Relaxed structures: P6/mmm LaCu2(10-11) on R-3m Ba3V2O8(01-12)

4 cells of LaCu2(10-11) on 2 of Ba3V2O8(01-12), with [11-2-3] along [2-1-10]; the film is strained by +1.3% and −2.8% in the plane and +1.6% along its normal. The learned potential PET-MAD placed the film on the substrate, for up to three pairs of terminations. DFT then relaxed up to 6 Å on each side of the interface, with the rest of the substrate held and the rest of the film rigid, and the same atoms of each slab alone.

The interface (24 Ba, 40 Cu, 20 La, 64 O and 16 V atoms), relaxed in r2SCAN+rVV10:
164
Lattice="5.7508 0 0 0 15.6674 0 0 0 44.8" pbc="T T F"
O 5.738 6.183 6.838
O 5.738 14.017 6.838
Ba 2.868 5.485 7.407
Ba 2.868 13.319 7.407
O 5.718 1.034 7.647
O 5.718 8.868 7.647
V 5.741 7.279 8.13
V 5.741 15.112 8.13
O 1.462 3.849 8.939
O 4.288 3.852 8.943
O 1.462 11.683 8.939
O 4.288 11.685 8.943
O 1.448 7.022 9.076
O 4.303 7.007 9.098
O 4.303 14.841 9.098
O 1.448 14.856 9.076
Ba 2.883 1.533 9.168
Ba 2.883 9.367 9.168
V 0 3.64 9.815
V 0 11.474 9.815
O 0.001 2.114 10.574
O 0.001 9.947 10.574
Ba 2.877 5.387 10.924
Ba 2.877 13.221 10.924
O 0 4.824 11.063
O 0 12.658 11.063
O 2.874 0.279 11.495
O 2.874 8.113 11.495
Ba 0.001 7.557 11.652
Ba 0.001 15.391 11.652
O 2.877 3.012 11.992
O 2.877 10.846 11.992
V 2.875 1.482 12.717
V 2.875 9.316 12.717
O 1.476 5.928 13.411
O 4.274 5.928 13.411
O 1.476 13.761 13.411
O 4.274 13.761 13.411
Ba 0 3.612 13.554
Ba 0 11.446 13.554
O 1.476 1.297 13.696
O 4.274 1.297 13.696
O 1.476 9.13 13.696
O 4.274 9.13 13.696
V 2.875 5.742 14.39
V 2.875 13.575 14.39
O 2.875 4.199 15.112
O 2.875 12.032 15.112
Ba 0 7.494 15.403
Ba 0 15.327 15.403
O 2.875 6.955 15.606
O 2.875 14.788 15.606
O 0 2.38 16.012
O 0 10.214 16.012
Ba 2.875 1.841 16.215
Ba 2.875 9.675 16.215
O 0 5.136 16.506
O 0 12.97 16.506
V 0 3.593 17.228
V 0 11.427 17.228
O 1.399 0.205 17.922
O 4.352 0.205 17.922
O 1.399 8.038 17.922
O 4.352 8.038 17.922
Ba 2.875 5.723 18.064
Ba 2.875 13.557 18.064
O 1.399 3.407 18.207
O 4.352 3.407 18.207
O 1.399 11.241 18.207
O 4.352 11.241 18.207
V 0 0.019 18.901
V 0 7.852 18.901
O 5.738 6.301 19.578
O 0.021 14.155 19.639
Ba 2.862 1.764 19.979
Ba 2.9 9.569 20.001
O 5.72 1.231 20.122
O 0.024 9.033 20.161
O 2.862 4.468 20.511
O 2.929 12.283 20.509
Ba 0 3.98 20.677
Ba 0.022 11.77 20.665
O 2.967 15.039 21.05
O 2.77 7.211 21.056
V 2.938 13.482 21.747
V 2.845 5.657 21.759
O 1.363 2.342 22.39
Ba 5.734 15.552 22.424
O 4.331 5.461 22.593
Ba 0.118 7.725 22.593
O 4.51 10.124 22.571
O 1.464 13.299 22.597
O 1.419 5.408 22.657
O 4.362 13.248 22.657
O 1.747 9.99 22.85
O 4.052 1.915 22.917
V 2.489 2.006 23.634
V 3.251 9.745 23.684
O 3.501 8.115 24.177
Ba 0.294 11.741 24.191
Ba 5.443 3.899 24.284
O 1.799 0.595 24.393
O 2.497 3.329 24.752
O 3.5 10.683 25.15
La 1.17 0.071 26.638
Cu 0.717 6.752 26.588
La 3.508 7.96 26.596
Cu 1.924 10.715 26.698
La 2.408 4.018 27.021
Cu 4.053 14.465 27.06
La 4.669 11.673 27.277
Cu 5.603 2.706 27.366
Cu 0.496 8.997 27.405
Cu 5.063 5.089 27.505
Cu 1.918 13.015 27.485
Cu 3.869 1.109 27.752
Cu 1.749 1.914 29.028
Cu 0.166 13.748 29.077
Cu 3.297 5.863 29.151
Cu 4.631 9.62 29.23
La 0.344 6.913 29.675
La 1.683 10.832 29.723
La 3.081 14.777 29.828
La 4.561 3.074 29.924
Cu 0.132 0.351 29.995
Cu 1.682 4.187 30.127
Cu 3.084 8.062 30.159
Cu 4.552 11.964 30.22
Cu 4.39 0.886 31.967
Cu 0.077 4.803 31.967
Cu 1.515 8.72 31.967
Cu 2.952 12.637 31.967
La 1.46 2.022 32.429
La 2.897 5.938 32.429
La 4.335 9.855 32.429
La 0.022 13.772 32.429
Cu 4.28 3.158 32.892
Cu 5.717 7.075 32.892
Cu 1.404 10.992 32.892
Cu 2.842 14.908 32.892
Cu 2.672 3.787 34.7
Cu 4.11 7.704 34.7
Cu 5.547 11.62 34.7
Cu 1.234 15.537 34.7
La 4.033 1.027 35.049
La 5.47 4.944 35.049
La 1.157 8.861 35.049
La 2.595 12.778 35.049
Cu 1.118 2.142 35.651
Cu 2.556 6.059 35.651
Cu 3.994 9.975 35.651
Cu 5.431 13.892 35.651
Cu 5.111 2.839 37.29
Cu 0.798 6.756 37.29
Cu 2.236 10.673 37.29
Cu 3.674 14.59 37.29
La 0.716 0.057 37.776
La 2.154 3.974 37.776
La 3.592 7.891 37.776
La 5.029 11.807 37.776
Cu 3.488 1.223 37.948
Cu 4.926 5.14 37.948
Cu 0.613 9.056 37.948
Cu 2.05 12.973 37.948

The strained slab of P6/mmm LaCu2(10-11) alone (40 Cu and 20 La atoms), relaxed in r2SCAN+rVV10:
60
Lattice="5.7508 0 0 0 15.6674 0 0 0 25.6" pbc="T T F"
Cu 5.006 2.897 7.176
Cu 0.693 6.814 7.176
Cu 2.131 10.73 7.176
Cu 3.568 14.647 7.176
La 0.591 0.138 7.449
La 2.028 4.055 7.449
La 3.466 7.971 7.449
La 4.904 11.888 7.449
Cu 3.411 1.269 7.869
Cu 4.849 5.186 7.869
Cu 0.536 9.103 7.869
Cu 1.973 13.02 7.869
Cu 1.743 1.937 9.568
Cu 3.18 5.854 9.568
Cu 4.618 9.771 9.568
Cu 0.305 13.687 9.568
La 4.598 3.058 10.125
La 0.285 6.975 10.125
La 1.723 10.892 10.125
La 3.161 14.809 10.125
Cu 0.214 0.288 10.536
Cu 1.652 4.205 10.535
Cu 3.09 8.122 10.536
Cu 4.527 12.039 10.535
Cu 4.342 0.934 12.335
Cu 0.029 4.851 12.335
Cu 1.467 8.768 12.335
Cu 2.905 12.685 12.335
La 1.412 2.07 12.797
La 2.85 5.987 12.797
La 4.287 9.903 12.797
La 5.725 13.82 12.797
Cu 4.232 3.206 13.26
Cu 5.67 7.123 13.26
Cu 1.357 11.04 13.26
Cu 2.794 14.957 13.26
Cu 2.624 3.835 15.068
Cu 4.062 7.752 15.068
Cu 5.5 11.669 15.068
Cu 1.187 15.585 15.068
La 3.985 1.076 15.417
La 5.423 4.992 15.417
La 1.109 8.909 15.417
La 2.547 12.826 15.417
Cu 1.071 2.19 16.019
Cu 2.508 6.107 16.019
Cu 3.946 10.024 16.019
Cu 5.384 13.941 16.019
Cu 5.064 2.887 17.658
Cu 0.75 6.804 17.658
Cu 2.188 10.721 17.658
Cu 3.626 14.638 17.658
La 0.668 0.105 18.144
La 2.106 4.022 18.144
La 3.544 7.939 18.144
La 4.982 11.856 18.144
Cu 3.44 1.271 18.316
Cu 4.878 5.188 18.316
Cu 0.565 9.105 18.316
Cu 2.002 13.022 18.316
